Relaxed structures from a DFT study of SiMe3Cl adsorbed on bare TiN(100)

They can include metastable forms and reference structures, such as a clean host or a free molecule. Learned potentials proposed many of the starting structures, and made any amorphous part.

A slab (C3ClH9N52SiTi52), relaxed in rev-vdW-DF2 with the first 52 atoms held:
118
Lattice="10.7851 0 0 0 10.7851 0 0 0 27.0378" pbc="T T F"
N 0 0 5.007
Ti 2.074 0.415 5.007
N 4.148 0.829 5.007
Ti 6.222 1.245 5.007
N 8.297 1.659 5.007
Ti 10.37 2.074 5.007
N 1.659 2.489 5.007
Ti 3.733 2.904 5.007
N 5.807 3.319 5.007
Ti 7.881 3.733 5.007
N 9.955 4.148 5.007
Ti 1.245 4.563 5.007
N 3.319 4.978 5.007
Ti 5.393 5.393 5.007
N 7.466 5.807 5.007
Ti 9.54 6.222 5.007
N 0.829 6.637 5.007
Ti 2.904 7.052 5.007
N 4.978 7.466 5.007
Ti 7.052 7.881 5.007
N 9.126 8.297 5.007
Ti 0.415 8.711 5.007
N 2.489 9.126 5.007
Ti 4.563 9.54 5.007
N 6.637 9.955 5.007
Ti 8.711 10.37 5.007
Ti 0 0 7.122
N 2.074 0.415 7.122
Ti 4.148 0.829 7.122
N 6.222 1.245 7.122
Ti 8.297 1.659 7.122
N 10.37 2.074 7.122
Ti 1.659 2.489 7.122
N 3.733 2.904 7.122
Ti 5.807 3.319 7.122
N 7.881 3.733 7.122
Ti 9.955 4.148 7.122
N 1.245 4.563 7.122
Ti 3.319 4.978 7.122
N 5.393 5.393 7.122
Ti 7.466 5.807 7.122
N 9.54 6.222 7.122
Ti 0.829 6.637 7.122
N 2.904 7.052 7.122
Ti 4.978 7.466 7.122
N 7.052 7.881 7.122
Ti 9.126 8.297 7.122
N 0.415 8.711 7.122
Ti 2.489 9.126 7.122
N 4.563 9.54 7.122
Ti 6.637 9.955 7.122
N 8.711 10.37 7.122
Ti 2.074 0.406 9.231
N 4.148 0.827 9.246
Ti 6.222 1.248 9.219
N 8.295 1.656 9.247
Ti 10.368 2.067 9.229
N 1.661 2.493 9.247
Ti 3.741 2.909 9.219
N 5.807 3.324 9.246
Ti 7.872 3.735 9.222
N 9.953 4.148 9.248
Ti 1.243 4.579 9.235
N 3.32 4.981 9.248
Ti 5.388 5.41 9.224
Ti 9.544 6.238 9.246
N 0.833 6.638 9.247
Ti 2.913 7.058 9.24
Ti 7.043 7.877 9.234
N 9.12 8.296 9.247
Ti 4.562 9.52 9.228
N 6.635 9.954 9.249
Ti 8.719 10.359 9.24
N 7.467 5.808 9.251
N 4.979 7.467 9.274
Ti 0.413 8.702 9.253
N 2.49 9.123 9.252
N 0.003 10.782 9.25
Ti 10.781 0.089 11.241
Ti 4.145 0.851 11.232
Ti 8.282 1.654 11.238
Ti 1.67 2.507 11.236
Ti 5.809 3.315 11.237
Ti 9.941 4.128 11.238
Ti 3.34 4.982 11.24
Ti 7.463 5.793 11.243
Ti 2.58 9.141 11.244
Ti 6.611 9.963 11.242
Ti 0.84 6.54 11.263
N 2.895 7.048 11.346
Ti 9.038 8.289 11.258
N 2.079 0.422 11.381
N 6.219 1.249 11.388
N 10.369 2.075 11.401
N 3.74 2.907 11.387
N 7.875 3.728 11.388
N 1.249 4.552 11.39
N 5.398 5.373 11.354
N 9.534 6.214 11.395
Ti 4.997 7.455 11.439
N 7.056 7.882 11.364
N 4.561 9.563 11.359
N 8.71 10.378 11.385
N 0.421 8.717 11.671
Si 0.329 8.508 13.435
H 0.701 5.918 13.523
H 8.546 8.016 13.575
Cl 4.951 7.485 13.84
C 1.038 6.849 14.019
H 2.139 6.863 14.036
H 1.003 0.062 14.123
C 9.33 8.628 14.067
H 8.97 9.667 14.089
H 2.41 9.755 14.103
C 1.333 9.818 14.338
H 0.684 6.735 15.058
H 9.342 8.252 15.104
H 1.234 9.65 15.423

A slab (C3ClH9N52SiTi52), relaxed in vdW-DF2 with the first 52 atoms held:
118
Lattice="11.0371 0 0 0 11.0371 0 0 0 27.6696" pbc="T T F"
N 0 0 5.124
Ti 2.122 0.424 5.124
N 4.245 0.849 5.124
Ti 6.367 1.274 5.124
N 8.491 1.698 5.124
Ti 10.613 2.122 5.124
N 1.698 2.547 5.124
Ti 3.821 2.972 5.124
N 5.943 3.396 5.124
Ti 8.065 3.821 5.124
N 10.188 4.245 5.124
Ti 1.274 4.67 5.124
N 3.396 5.094 5.124
Ti 5.519 5.519 5.124
N 7.641 5.943 5.124
Ti 9.763 6.367 5.124
N 0.849 6.792 5.124
Ti 2.972 7.217 5.124
N 5.094 7.641 5.124
Ti 7.217 8.065 5.124
N 9.339 8.491 5.124
Ti 0.424 8.915 5.124
N 2.547 9.339 5.124
Ti 4.67 9.763 5.124
N 6.792 10.188 5.124
Ti 8.915 10.613 5.124
Ti 0 0 7.288
N 2.122 0.424 7.288
Ti 4.245 0.849 7.288
N 6.367 1.274 7.288
Ti 8.491 1.698 7.288
N 10.613 2.122 7.288
Ti 1.698 2.547 7.288
N 3.821 2.972 7.288
Ti 5.943 3.396 7.288
N 8.065 3.821 7.288
Ti 10.188 4.245 7.288
N 1.274 4.67 7.288
Ti 3.396 5.094 7.288
N 5.519 5.519 7.288
Ti 7.641 5.943 7.288
N 9.763 6.367 7.288
Ti 0.849 6.792 7.288
N 2.972 7.217 7.288
Ti 5.094 7.641 7.288
N 7.217 8.065 7.288
Ti 9.339 8.491 7.288
N 0.424 8.915 7.288
Ti 2.547 9.339 7.288
N 4.67 9.763 7.288
Ti 6.792 10.188 7.288
N 8.915 10.613 7.288
Ti 6.367 1.273 9.434
Ti 10.611 2.11 9.447
Ti 3.828 2.98 9.434
Ti 8.057 3.821 9.438
Ti 5.513 5.547 9.444
Ti 0.427 8.908 9.365
Ti 4.665 9.731 9.449
Ti 2.119 0.411 9.456
N 4.243 0.847 9.475
N 8.488 1.692 9.475
N 1.699 2.553 9.476
N 5.942 3.401 9.473
N 10.185 4.243 9.477
Ti 1.271 4.689 9.452
N 3.397 5.099 9.475
N 7.643 5.944 9.477
Ti 9.766 6.387 9.465
N 0.851 6.803 9.486
Ti 2.987 7.228 9.469
N 5.096 7.642 9.497
Ti 7.199 8.059 9.454
N 9.342 8.491 9.486
N 2.538 9.335 9.489
N 6.788 10.186 9.477
Ti 8.929 10.598 9.464
N 0.004 11.025 9.487
Ti 0 0.088 11.528
Ti 4.237 0.876 11.501
Ti 8.471 1.687 11.508
Ti 1.712 2.572 11.507
Ti 5.946 3.391 11.506
Ti 10.169 4.22 11.509
Ti 3.42 5.102 11.509
Ti 7.644 5.926 11.512
Ti 0.855 6.692 11.538
Ti 9.248 8.487 11.533
Ti 2.639 9.351 11.528
Ti 6.76 10.199 11.512
N 2.126 0.433 11.639
N 6.363 1.278 11.643
N 3.826 2.976 11.642
N 8.06 3.813 11.644
N 5.525 5.501 11.611
N 2.961 7.213 11.609
N 7.233 8.069 11.626
N 4.658 9.783 11.618
N 8.911 10.617 11.642
N 10.613 2.113 11.657
N 1.274 4.671 11.651
N 9.76 6.36 11.651
Ti 5.122 7.623 11.762
N 0.432 8.925 12.144
Si 0.37 8.771 13.923
H 0.618 6.211 14.048
H 8.892 8.228 14.11
Cl 5.087 7.653 14.18
H 2.147 7.041 14.431
C 1.059 7.097 14.524
H 9.221 9.925 14.486
H 2.463 10.043 14.549
H 1.066 0.089 14.556
C 9.618 8.91 14.575
C 1.397 10.111 14.795
H 0.815 7 15.588
H 9.618 8.646 15.638
H 1.31 9.98 15.879
